Relaxed surfaces of LiIrRh2Fe2O8 (P43212)

Miller indices refer to the conventional cell with roughly a = 8.4 Å, c = 8.4 Å. A slab's termination, or an adsorbate's site, needn't be the most stable one. Unless it was free, the lattice is the bulk crystal's, which may come from another functional.

A (110) slab (16 Fe, 8 Ir, 8 Li, 64 O and 16 Rh atoms, net moment 2.9 μB), relaxed in r2SCAN+U:
112
Lattice="8.4217 0 0 0 11.9383 0 0 0 26.2783" pbc="T T F"
O 8.204 4.219 7.004
O 7.974 7.58 7.11
Li 1.888 1.431 7.222
Ir 7.514 5.858 7.16
O 8.383 1.394 7.272
O 0.055 10.375 7.326
O 2.039 2.786 8.533
Rh 8.386 2.93 8.495
O 6.119 5.75 8.471
Rh 8.345 8.878 8.535
Ir 8.366 11.854 8.502
O 1.978 0.056 8.592
O 6.402 11.795 8.648
O 6.407 3.069 8.675
O 1.933 8.774 8.714
O 6.343 9.014 8.734
O 2.199 6.075 8.783
Fe 2.936 4.415 8.944
Fe 5.329 7.454 8.907
Fe 5.477 1.477 9.005
Fe 2.902 10.357 9.017
Li 0.435 5.884 9.159
O 0.035 1.468 9.952
O 8.375 10.36 9.989
Rh 2.1 1.439 10.07
O 8.39 4.353 10.056
Rh 6.355 4.472 10.084
O 0.013 7.454 10.088
Rh 6.294 10.442 10.108
Rh 2.052 7.45 10.182
O 4.087 1.501 10.274
O 4.326 4.454 10.338
O 4.301 10.414 10.299
O 4.071 7.488 10.381
O 2.074 0.08 11.611
Fe 7.365 1.515 11.573
O 2.168 2.818 11.628
O 6.264 3.073 11.577
Fe 1.061 4.439 11.618
O 6.222 5.934 11.564
Fe 7.34 7.467 11.629
Fe 1.025 10.432 11.617
Li 4.202 11.932 11.646
O 6.328 11.863 11.623
Rh 4.245 2.934 11.695
O 2.163 6.003 11.674
Ir 4.199 5.958 11.74
O 2.138 8.911 11.661
Rh 4.153 9 11.743
O 6.231 9.085 11.678
Ir 2.095 1.405 13.129
O 0.065 1.499 13.116
O 4.12 1.492 13.12
O 4.21 4.448 13.073
Li 6.308 4.465 13.111
O 4.184 7.466 13.101
Ir 6.306 10.533 13.15
O 8.395 4.472 13.177
Li 2.097 7.474 13.167
O 8.42 7.49 13.205
O 4.275 10.439 13.163
O 8.331 10.446 13.158
Rh 8.363 2.938 14.536
Ir 8.409 5.98 14.538
Li 8.413 0.006 14.632
O 2.02 2.853 14.601
O 6.349 3.027 14.617
Fe 3.129 4.471 14.649
O 6.374 5.936 14.604
Rh 0.034 9.004 14.584
O 2.117 0.076 14.655
Fe 5.236 1.507 14.662
O 2.011 6.004 14.714
Fe 5.272 7.499 14.661
O 2.053 8.865 14.701
O 6.379 9.12 14.651
Fe 3.154 10.423 14.705
O 6.284 11.858 14.667
O 8.282 4.451 15.897
O 0.115 7.485 15.94
O 0.091 1.524 15.979
O 8.298 10.438 16.005
Rh 6.263 4.489 16.096
Rh 2.083 1.496 16.17
O 4.224 4.485 16.191
Rh 2.144 7.466 16.194
O 4.179 7.585 16.222
Rh 6.311 10.499 16.208
O 4.165 1.579 16.289
O 4.245 10.47 16.326
Li 4.646 6.054 17.119
Fe 7.112 1.581 17.262
Fe 7.147 7.524 17.334
Fe 1.266 10.462 17.274
Fe 1.118 4.484 17.371
O 2.132 2.925 17.545
O 6.41 5.864 17.495
O 2.191 0.143 17.631
O 6.144 3.165 17.565
O 2.196 8.869 17.603
Rh 4.134 3.06 17.743
O 6.25 9.152 17.745
O 6.189 11.882 17.687
Ir 4.156 0.084 17.776
O 1.909 6.189 17.808
Rh 4.176 9.008 17.783
O 4.266 1.563 18.952
O 4.172 10.544 19.006
Ir 3.304 6.081 19.119
Li 6.099 10.507 19.056
O 3.763 4.359 19.168
O 3.993 7.719 19.274

A (110) slab (16 Fe, 8 Ir, 8 Li, 64 O and 16 Rh atoms, net moment 2.3 μB), relaxed in r2SCAN+U:
112
Lattice="8.4217 0 0 0 11.9383 0 0 0 26.3845" pbc="T T F"
O 4.116 1.433 7.41
O 4.322 10.45 7.377
O 2.729 3.716 7.524
O 5.721 8.243 7.532
Rh 2.175 1.851 7.669
Rh 6.262 10.138 7.766
O 0.329 2.595 7.882
O 8.087 9.448 7.905
O 6.361 0.09 8.626
Fe 1.106 4.32 8.619
Fe 7.322 7.631 8.63
O 2.194 11.872 8.597
Rh 4.116 2.942 8.68
Rh 4.312 8.962 8.675
Ir 4.278 11.9 8.723
Fe 7.411 1.685 8.779
Li 4.224 5.954 8.802
Fe 1.076 10.313 8.788
O 6.132 3.102 8.912
O 2.159 5.989 8.865
O 6.278 5.955 8.874
O 2.301 8.842 8.9
O 4.274 1.438 10.133
O 4.27 4.47 10.126
Ir 6.324 4.572 10.149
Ir 2.117 7.365 10.145
O 4.172 7.45 10.123
O 8.346 4.449 10.243
O 0.094 7.501 10.235
O 4.2 10.413 10.164
Li 2.182 1.345 10.309
O 0.063 1.485 10.381
O 0.005 10.465 10.385
Li 6.283 10.583 10.359
Li 0.01 5.972 11.627
Ir 0.024 0.005 11.717
Fe 5.293 1.518 11.719
O 2.089 2.905 11.735
Rh 0.072 3.033 11.679
O 6.419 3.112 11.681
Fe 3.175 4.469 11.662
O 6.349 5.887 11.693
O 2.097 6.05 11.686
Fe 5.278 7.472 11.657
O 2.034 8.822 11.678
Rh 8.388 8.91 11.679
O 6.372 9.033 11.741
Fe 3.162 10.412 11.731
O 2.055 0.025 11.775
O 6.414 11.919 11.785
O 0.108 1.526 13.134
O 8.396 4.464 13.13
O 0.06 7.472 13.118
O 8.352 10.418 13.134
Rh 2.181 1.466 13.187
Rh 6.392 4.503 13.197
Rh 2.067 7.432 13.191
Rh 6.278 10.476 13.193
O 4.185 1.505 13.254
O 4.319 4.443 13.25
O 4.141 7.489 13.25
O 4.271 10.436 13.266
O 6.3 3.064 14.649
O 6.265 5.944 14.609
O 2.203 5.989 14.6
O 2.161 8.875 14.644
O 2.139 0.082 14.692
Fe 7.386 1.501 14.722
O 2.208 2.857 14.703
Rh 4.283 2.936 14.706
Fe 1.082 4.451 14.665
Ir 4.235 5.964 14.667
Fe 7.373 7.495 14.653
Rh 4.177 8.998 14.706
O 6.245 9.085 14.706
Fe 1.067 10.436 14.727
O 6.308 11.858 14.698
Li 4.221 11.936 14.758
O 4.274 4.484 16.003
Li 2.073 7.325 16.026
O 4.216 7.442 15.999
O 4.135 1.52 16.141
Li 6.393 4.624 16.075
O 4.304 10.407 16.149
Ir 2.113 1.397 16.235
O 8.411 7.494 16.22
Ir 6.328 10.543 16.239
O 0.059 1.499 16.259
O 0.063 4.531 16.251
O 8.383 10.457 16.261
O 2.068 0.014 17.511
O 1.921 2.867 17.473
O 6.511 9.065 17.485
O 6.37 11.918 17.519
Li 0.013 0.015 17.583
Fe 3.2 4.285 17.605
Fe 5.287 7.594 17.596
Rh 8.327 3.027 17.704
Ir 0.067 6.008 17.661
Rh 0.101 8.946 17.71
Fe 5.317 1.649 17.766
O 2.15 5.879 17.759
O 6.405 6.036 17.788
Fe 3.111 10.276 17.754
O 4.54 3.374 18.503
O 3.876 8.46 18.479
Rh 2.051 7.769 18.619
Rh 6.386 4.118 18.715
O 6.94 2.253 18.86
O 1.51 9.665 18.853
O 8.327 4.536 18.974
O 0.111 7.457 19.008

A (001) slab (16 Fe, 8 Ir, 8 Li, 64 O and 16 Rh atoms, net moment 8 μB), relaxed in r2SCAN+U:
112
Lattice="8.4417 0 0 0 8.4417 0 0 0 31.214" pbc="T T F"
Fe 2.647 0.69 7.711
O 3.038 2.652 8.047
Ir 7.259 0.862 8.133
O 0.798 1.043 8.051
O 5.296 1.024 8.096
O 7.474 7.326 8.097
Rh 5.44 7.422 8.16
Rh 1.068 3.035 8.302
Li 3.095 5.426 8.268
O 3.378 7.436 8.254
O 7.476 2.831 8.385
O 1.211 5.028 8.368
O 5.236 5.491 8.439
Fe 0.104 6.203 9.227
Fe 4.315 2.132 9.326
O 0.98 3.027 10.262
Ir 5.273 5.292 10.348
Rh 3.156 7.42 10.295
Li 0.947 0.97 10.373
O 3.164 1.004 10.405
O 7.342 1.057 10.376
Rh 7.387 3.055 10.371
O 5.361 3.266 10.384
O 7.318 5.151 10.398
O 3.283 5.372 10.398
O 5.195 7.345 10.394
O 1.119 7.378 10.384
Fe 2.068 4.223 11.345
Fe 6.301 0.003 11.502
O 1.102 1.005 12.44
Rh 3.144 1.119 12.405
O 7.362 3.232 12.419
O 5.291 5.224 12.429
Ir 0.998 7.424 12.434
O 3.064 7.495 12.366
O 5.171 1.123 12.528
O 3.112 3.139 12.506
Li 5.287 3.161 12.473
O 0.94 5.348 12.5
Rh 7.316 5.251 12.482
O 7.42 7.29 12.495
Fe 8.427 2.121 13.512
Fe 4.184 6.349 13.495
Rh 5.293 1.057 14.526
O 3.228 1.159 14.488
Ir 3.184 3.229 14.547
O 7.421 5.282 14.493
O 1.019 7.347 14.479
O 7.317 1.039 14.63
O 5.204 3.095 14.566
O 1.12 3.27 14.619
Rh 1.017 5.33 14.592
O 3.057 5.25 14.561
Li 7.35 7.367 14.556
O 5.25 7.456 14.61
Fe 2.101 0.01 15.596
Fe 6.322 4.211 15.618
O 5.34 0.951 16.595
O 0.983 1.126 16.648
O 3.096 3.182 16.584
O 1.029 5.206 16.604
Rh 5.238 7.332 16.622
Ir 7.405 0.992 16.667
O 7.449 3.062 16.726
Rh 1.072 3.164 16.688
Li 3.129 5.295 16.658
O 5.24 5.315 16.735
O 3.201 7.381 16.721
O 7.278 7.413 16.653
Fe 4.207 2.1 17.702
Fe 8.404 6.314 17.719
Li 1.066 1.06 18.741
O 7.333 1.082 18.708
O 0.95 3.098 18.686
O 3.199 5.373 18.719
O 5.161 7.314 18.714
Rh 3.095 7.411 18.732
O 3.141 0.989 18.795
Rh 7.365 3.102 18.809
O 5.323 3.216 18.774
Ir 5.218 5.239 18.78
O 7.285 5.167 18.848
O 1.07 7.439 18.785
Fe 2.08 4.218 19.712
Fe 6.289 8.44 19.869
O 1.14 0.955 20.83
Rh 3.166 1.166 20.843
O 3.121 3.164 20.838
O 7.385 3.216 20.809
Li 5.168 3.251 20.841
O 0.974 5.318 20.82
O 5.34 5.285 20.83
O 7.504 7.291 20.816
O 3.098 7.512 20.816
Rh 7.377 5.243 20.919
Ir 1.052 7.371 20.866
O 5.201 1.193 20.952
Fe 0.095 2.089 21.888
Fe 4.325 6.46 21.987
O 3.255 1.389 22.829
O 1.015 7.171 22.775
O 5.432 7.634 22.846
Rh 5.289 1.186 22.912
Li 7.316 7.236 22.946
O 7.599 5.227 22.96
O 1.076 3.197 23.118
Ir 3.038 3.359 23.081
Rh 1.22 5.24 23.054
O 3.253 5.337 23.117
O 7.259 1.569 23.167
O 5.018 3.178 23.163
Fe 6.868 3.531 23.503

A (100) slab (16 Fe, 8 Ir, 8 Li, 64 O and 16 Rh atoms, net moment 4 μB), relaxed in r2SCAN+U:
112
Lattice="8.4217 0 0 0 8.4417 0 0 0 31.2625" pbc="T T F"
Fe 2.626 1.435 7.709
O 6.266 3.303 8.04
O 0.036 1.175 8.102
Ir 8.234 3.177 8.148
O 2.27 7.895 8.06
O 4.432 1.085 8.185
Rh 6.429 1.275 8.156
O 1.876 3.127 8.267
Li 2.182 5.154 8.291
Rh 4.225 7.498 8.343
O 0.084 5.033 8.377
O 4.087 5.521 8.354
O 6.26 7.694 8.416
Fe 5.181 4.353 9.241
Fe 0.968 0.017 9.315
Li 4.34 1.195 10.317
Rh 2.133 3.16 10.303
Rh 0.04 5.268 10.346
O 4.305 7.533 10.312
O 2.096 1.126 10.424
O 6.398 1.053 10.38
O 0.102 3.227 10.411
O 4.17 3.186 10.395
O 2.048 5.206 10.362
O 6.385 5.388 10.428
O 8.33 7.291 10.356
Ir 6.348 7.486 10.37
Fe 3.18 6.323 11.382
Fe 7.412 2.129 11.511
Ir 2.128 0.996 12.43
O 2.204 3.069 12.375
Rh 4.269 3.127 12.444
O 8.367 5.308 12.437
O 6.306 7.305 12.385
O 0.096 0.978 12.546
O 4.166 1.108 12.451
O 6.276 3.252 12.523
O 4.285 5.193 12.538
Rh 6.361 5.281 12.503
Li 0.026 7.333 12.507
O 2.126 7.413 12.532
Fe 1.061 4.206 13.5
Fe 5.266 8.434 13.529
O 2.036 0.944 14.505
Rh 8.386 1.031 14.548
O 4.22 3.205 14.493
O 6.253 5.272 14.524
O 6.369 1.063 14.645
O 0.011 3.079 14.623
Li 6.321 3.163 14.571
Ir 4.216 5.226 14.616
O 2.177 5.306 14.59
Rh 2.062 7.322 14.582
O 4.136 7.296 14.649
O 0.051 7.439 14.576
Fe 3.15 2.105 15.613
Fe 7.361 6.337 15.649
O 8.347 1.146 16.614
Ir 0.005 3.216 16.646
O 4.222 5.363 16.639
O 2.158 7.379 16.618
O 4.262 1.003 16.686
Rh 6.273 1.119 16.68
O 6.387 3.136 16.672
O 2.042 3.169 16.739
Li 2.11 5.279 16.692
Rh 4.176 7.411 16.715
O 0.01 5.236 16.77
O 6.247 7.498 16.758
Fe 1.055 0.007 17.733
Fe 5.272 4.235 17.763
O 6.337 1.029 18.731
O 0.075 3.249 18.725
O 2.065 5.189 18.74
O 4.306 7.464 18.717
Li 4.237 1.109 18.756
O 4.156 3.134 18.825
Rh 2.15 3.161 18.76
Rh 0.058 5.315 18.818
O 8.377 7.333 18.812
Ir 6.338 7.445 18.833
O 2.095 1.136 18.878
O 6.415 5.373 18.887
Fe 3.201 6.312 19.751
Fe 7.391 2.119 19.88
O 2.174 3.054 20.834
O 6.307 7.316 20.839
Ir 2.138 0.956 20.893
O 4.119 1.151 20.907
Rh 4.251 3.174 20.916
O 6.259 3.236 20.901
O 4.313 5.215 20.852
O 8.381 5.255 20.867
Li 0.129 7.246 20.945
O 2.187 7.388 20.882
O 0.094 0.909 20.951
Rh 6.344 5.282 20.959
Fe 5.179 8.425 21.948
Fe 0.97 4.089 22.021
O 2.05 0.748 22.846
Rh 0.015 0.943 22.92
O 8.298 2.92 22.909
O 4.294 3.409 22.885
Li 6.393 3.288 22.971
O 6.087 5.315 22.996
Ir 4.023 5.265 23.115
Rh 2.218 7.167 23.107
O 0.222 7.357 23.078
O 6.481 0.546 23.203
O 2.055 5.139 23.222
O 4.247 7.267 23.16
Fe 6.837 7.006 23.553

A (101) slab (16 Fe, 8 Ir, 8 Li, 64 O and 16 Rh atoms, net moment 0.4 μB), relaxed in r2SCAN+U:
112
Lattice="8.4417 0 0 0 11.9242 0 0 0 26.3883" pbc="T T F"
O 3.318 8.185 7.407
O 2.925 11.134 7.414
O 1.438 1.406 7.641
O 4.604 5.88 7.617
O 7.659 11.418 7.586
Rh 5.237 7.795 7.763
Ir 1.016 11.412 7.814
O 7.04 7.061 7.932
O 1.072 9.522 8.547
Rh 3.048 0.739 8.653
Fe 6.307 5.264 8.675
Ir 3.271 6.701 8.713
O 5.221 9.667 8.691
O 5.315 3.636 8.832
O 1.219 3.926 8.809
Fe 8.419 7.99 8.789
Rh 3.149 9.659 8.761
Fe 6.263 11.209 8.826
O 5.096 0.757 8.887
Fe 0.232 2.358 8.85
Li 3.25 3.778 8.864
O 1.302 6.654 8.984
O 3.239 2.226 10.08
Rh 5.294 2.27 10.126
O 7.327 2.122 10.205
Rh 1.106 5.163 10.241
O 3.164 5.24 10.18
O 3.188 8.143 10.162
O 3.136 11.129 10.208
O 7.509 5.25 10.265
Li 5.249 8.356 10.347
O 7.353 8.208 10.387
Li 1.163 11.038 10.425
O 7.422 11.137 10.375
Fe 2.154 2.174 11.633
Li 7.385 3.703 11.594
Ir 7.451 0.743 11.683
O 5.384 0.816 11.664
O 5.336 3.613 11.663
O 1.035 3.715 11.683
Fe 4.279 5.188 11.691
Rh 7.343 6.668 11.686
Fe 2.122 8.165 11.741
Rh 7.409 9.668 11.722
Fe 4.222 11.17 11.722
O 1.031 0.631 11.773
O 0.953 6.626 11.759
O 5.329 6.787 11.786
O 5.368 9.643 11.836
O 0.997 9.686 11.804
O 7.356 2.19 13.105
O 7.448 5.199 13.111
O 3.286 2.151 13.23
Rh 5.345 2.234 13.159
Ir 1.024 5.132 13.153
O 3.089 5.171 13.233
Ir 5.245 8.208 13.236
O 7.31 8.169 13.156
Rh 1.124 11.107 13.229
O 7.506 11.189 13.158
O 3.227 8.141 13.277
O 3.135 11.15 13.283
O 5.251 0.785 14.615
O 1.147 3.698 14.552
O 5.218 3.654 14.584
Fe 6.343 5.176 14.647
O 1.109 6.553 14.603
O 5.174 6.715 14.629
O 1.163 0.6 14.724
Ir 3.23 0.674 14.705
Fe 0.002 2.17 14.667
Rh 3.188 3.672 14.666
Rh 3.122 6.672 14.703
Fe 0.058 8.152 14.697
O 5.256 9.625 14.706
O 1.115 9.727 14.725
Li 3.164 9.637 14.795
Fe 6.375 11.167 14.755
O 3.201 2.204 16.013
Li 5.383 2.302 15.964
Li 1.028 4.984 16.041
O 3.132 5.133 16.001
O 3.288 8.09 16.123
Rh 5.327 8.177 16.147
O 7.357 2.211 16.18
O 7.409 5.197 16.227
O 7.385 8.1 16.209
O 3.106 11.218 16.183
Rh 1.073 11.07 16.263
O 7.46 11.114 16.308
O 5.522 6.686 17.405
O 0.875 0.659 17.501
Li 7.47 9.563 17.524
Fe 4.453 10.982 17.538
Fe 2.042 2.131 17.562
Rh 7.37 3.681 17.627
Fe 4.198 5.35 17.599
O 5.44 9.414 17.58
O 1.095 9.704 17.556
Rh 7.269 0.678 17.736
O 1.001 3.674 17.697
Ir 7.492 6.639 17.675
Fe 2.087 8.076 17.713
O 5.293 3.818 17.842
O 2.819 6.279 18.457
Ir 5.237 1.928 18.574
Rh 1.017 5.546 18.626
O 5.659 0.01 18.747
O 3.438 1.922 18.802
O 0.383 7.46 18.772
O 7.146 2.207 18.975
O 7.539 5.156 18.981
